Relaxed structures: P4/mmm Ba2Nb5O9(001) on P4/mbm V3B2(100)

2 cells of Ba2Nb5O9(001) on 2 of V3B2(100), with [1-10] along [010]; the film is strained by +1.9% and −3.3% in the plane and +0.7% along its normal. The learned potential PET-MAD placed the film on the substrate, for up to three pairs of terminations. DFT then relaxed up to 6 Å on each side of the interface, with the rest of the substrate held and the rest of the film rigid, and the same atoms of each slab alone.

The interface (16 B, 4 Ba, 10 Nb, 18 O and 24 V atoms), relaxed in r2SCAN+rVV10:
72
Lattice="0 5.6981 0 -6.0051 0 0 0 0 35.84" pbc="T T F"
B -3.003 2.272 6.583
B 0 2.272 6.583
V -4.505 3.751 6.808
V -1.502 3.751 6.808
V -4.505 0.983 7.503
V -1.503 0.983 7.503
B -6.004 5.019 7.924
B -3.002 5.019 7.924
V -3.002 2.848 8.617
V 0 2.848 8.617
B -3.003 0.637 9.152
B -0.001 0.637 9.152
V -4.503 4.699 9.6
V -1.501 4.699 9.6
V -4.504 1.827 10.397
V -1.501 1.827 10.397
B -3.002 3.487 10.787
B 0 3.487 10.787
V -3.002 0.004 11.406
V 0 0.004 11.406
B -3.002 2.22 12.05
B 0 2.22 12.05
V -4.503 3.863 12.432
V -1.501 3.864 12.426
V -4.503 1.011 13.222
V -1.501 1 13.228
B -3 5.061 13.62
B -0.002 5.061 13.62
V -2.995 2.841 14.277
V -0.007 2.841 14.277
B -2.996 0.635 14.881
B -0.005 0.635 14.881
V -4.503 4.723 15.274
V -1.501 4.688 15.293
V -4.503 1.845 15.986
V -1.501 1.822 16.032
B -5.94 3.52 16.439
B -3.067 3.52 16.439
V -5.95 5.694 17.066
V -3.056 5.694 17.066
Nb -4.503 3.776 18.341
Nb -1.501 1.233 19
O -5.96 5.371 18.969
O -3.047 5.371 18.969
O -5.995 2.558 19.151
O -3.011 2.558 19.151
Nb -2.966 5.406 21.026
Nb -0.035 5.406 21.026
O -4.503 1.1 21.088
O -1.501 3.959 21.103
Nb -6.002 2.533 21.162
Nb -3.004 2.533 21.162
Nb -1.501 1.093 23.089
Nb -4.504 3.95 23.089
O -5.995 5.384 23.184
O -3.012 5.383 23.183
O -2.995 2.532 23.293
O -0.006 2.531 23.293
Ba -4.499 1.097 25.135
Ba -1.496 3.946 25.135
O -1.506 1.095 25.278
O -4.508 3.944 25.278
Nb -1.5 1.097 27.26
O -3.002 2.522 27.276
O 0 2.52 27.277
Nb -4.502 3.946 27.26
O -6.004 5.371 27.276
O -3.003 5.369 27.277
Ba -4.493 1.099 29.137
Ba -1.491 3.948 29.137
O -1.51 1.091 29.248
O -4.513 3.94 29.248

The strained slab of P4/mmm Ba2Nb5O9(001) alone (4 Ba, 10 Nb and 18 O atoms), relaxed in r2SCAN+rVV10:
32
Lattice="0 5.6981 0 -6.0051 0 0 0 0 24" pbc="T T F"
O -6.004 2.507 6.906
O -3.002 2.506 6.906
O -6.004 5.357 6.906
O -3.002 5.357 6.906
Nb -1.5 1.085 7.002
Nb -4.503 3.934 7.002
O -4.502 1.084 9.038
Nb -6.003 2.509 8.96
Nb -3.001 2.508 8.96
O -1.5 3.933 9.038
Nb -6.001 5.355 8.96
Nb -3.003 5.356 8.96
Nb -1.501 1.083 11.003
Nb -4.503 3.932 11.002
O -6.004 2.507 11.116
O -3.001 2.508 11.116
O -6.003 5.357 11.116
O -3.001 5.356 11.116
Ba -4.499 1.084 13.012
Ba -1.496 3.933 13.012
O -1.506 1.082 13.155
O -4.508 3.931 13.155
Nb -1.5 1.084 15.136
Nb -4.503 3.933 15.136
O -3.002 2.509 15.153
O -0.001 2.507 15.154
O -6.004 5.358 15.153
O -3.003 5.356 15.154
Ba -4.494 1.086 17.014
Ba -1.491 3.935 17.014
O -1.511 1.078 17.125
O -4.513 3.927 17.125

The interface (16 B, 4 Ba, 10 Nb, 18 O and 24 V atoms), relaxed in r2SCAN+rVV10:
72
Lattice="0 5.6981 0 -6.0051 0 0 0 0 35.84" pbc="T T F"
V -4.503 0.887 6.623
V -1.501 0.887 6.623
B -3.003 5.132 6.993
B 0 5.132 6.993
V -6.004 2.876 7.377
V -3.001 2.876 7.377
B -3.002 0.696 8.17
B 0.001 0.696 8.17
V -4.503 4.691 8.538
V -1.501 4.691 8.538
V -4.503 1.856 9.326
V -1.5 1.856 9.326
B -3.002 3.481 9.687
B 0 3.481 9.687
V -3.002 0.006 10.36
V 0 0.006 10.36
B -3.002 2.221 10.967
B 0 2.221 10.967
V -4.503 3.864 11.349
V -1.501 3.864 11.349
V -4.504 1.014 12.183
V -1.5 1.014 12.183
B -3.002 5.064 12.568
B 0 5.064 12.567
V 0 2.848 13.167
V -3.002 2.855 13.193
B -3.002 0.62 13.845
B 0 0.628 13.827
V -4.496 4.697 14.205
V -1.508 4.697 14.205
V -4.494 1.826 14.996
V -1.51 1.826 14.995
B 0 3.503 15.324
B -3.002 3.525 15.4
V 0 5.676 16.113
V -3.002 0.042 16.152
B 0.001 2.225 16.515
B -3.002 2.271 16.608
V -4.553 3.771 16.976
V -1.452 3.771 16.976
Nb 0.001 5.537 18.683
Nb -3.002 2.439 18.918
O -4.53 3.962 18.909
O -1.474 3.962 18.909
O -4.493 1.087 19.094
O -1.511 1.088 19.094
O -6.004 2.534 21.029
Nb -4.49 3.945 21.022
Nb -1.514 3.945 21.022
O -3.002 5.376 21.046
Nb -4.493 1.115 21.14
Nb -1.511 1.115 21.14
Nb -3.002 2.542 23.062
Nb 0 5.387 23.056
O -4.507 3.96 23.156
O -1.497 3.96 23.156
O -4.501 1.111 23.257
O -1.503 1.111 23.257
Ba -6 2.539 25.11
Ba -2.998 5.388 25.11
O -3.007 2.537 25.253
O -0.004 5.386 25.253
Nb -3.001 2.539 27.235
Nb -6.004 5.388 27.235
O -4.504 1.113 27.252
O -1.5 1.115 27.251
O -4.503 3.963 27.251
O -1.502 3.962 27.252
Ba -5.995 2.541 29.112
Ba -2.992 5.39 29.112
O -3.012 2.533 29.223
O -0.009 5.382 29.223

The interface (16 B, 4 Ba, 10 Nb, 18 O and 24 V atoms), relaxed in r2SCAN+rVV10:
72
Lattice="0 5.6981 0 -6.0051 0 0 0 0 35.84" pbc="T T F"
V -6.004 0.188 6.587
V -3.002 0.188 6.587
B -3.004 2.226 7.276
B -0.002 2.226 7.276
V -4.505 3.823 7.556
V -1.502 3.823 7.556
V -4.504 0.963 8.319
V -1.502 0.963 8.319
B -3.003 5.029 8.686
B -0.001 5.029 8.686
V -3.002 2.857 9.369
V 0 2.857 9.369
B -3.003 0.626 9.988
B 0 0.626 9.988
V -4.503 4.685 10.378
V -1.501 4.685 10.378
V -4.504 1.834 11.19
V -1.501 1.834 11.19
B -3.003 3.483 11.567
B -0.001 3.483 11.567
V -3.003 5.692 12.221
V 0 5.693 12.21
B -3.003 2.214 12.821
B 0 2.208 12.811
V -4.502 3.893 13.228
V -1.503 3.893 13.228
V -4.501 1.013 14.047
V -1.504 1.013 14.047
B -3.002 5.076 14.503
B 0 5.087 14.455
V 0 2.833 14.944
V -3.003 2.84 14.983
B 0 0.686 15.702
B -3.002 0.666 15.808
V -4.522 4.707 16.119
V -1.483 4.707 16.119
V -4.485 1.91 16.907
V -1.52 1.91 16.907
B 0 3.399 16.878
B -3.003 3.48 17.009
Nb -3.003 0.153 18.512
O -4.508 1.66 18.894
O -1.498 1.661 18.893
Nb 0 3.227 18.981
O -4.537 4.617 19.117
O -1.468 4.617 19.117
Nb -4.515 1.703 20.999
Nb -1.491 1.703 20.999
O -3.003 3.12 21.012
O 0 0.28 21.086
Nb -4.5 4.552 21.127
Nb -1.506 4.553 21.126
Nb -3.003 0.278 23.061
O -4.499 1.702 23.15
O -1.507 1.701 23.15
Nb -0.001 3.114 23.053
O -4.506 4.551 23.254
O -1.5 4.551 23.254
Ba -6.001 0.274 25.102
Ba -2.998 3.123 25.102
O -3.008 0.271 25.245
O -0.005 3.12 25.245
Nb -3.002 0.274 27.226
O -4.504 1.698 27.243
O -1.502 1.696 27.244
Nb 0.001 3.122 27.226
O -4.505 4.545 27.244
O -1.501 4.547 27.243
Ba -5.995 0.275 29.104
Ba -2.993 3.124 29.104
O -3.013 0.268 29.215
O -0.01 3.117 29.215
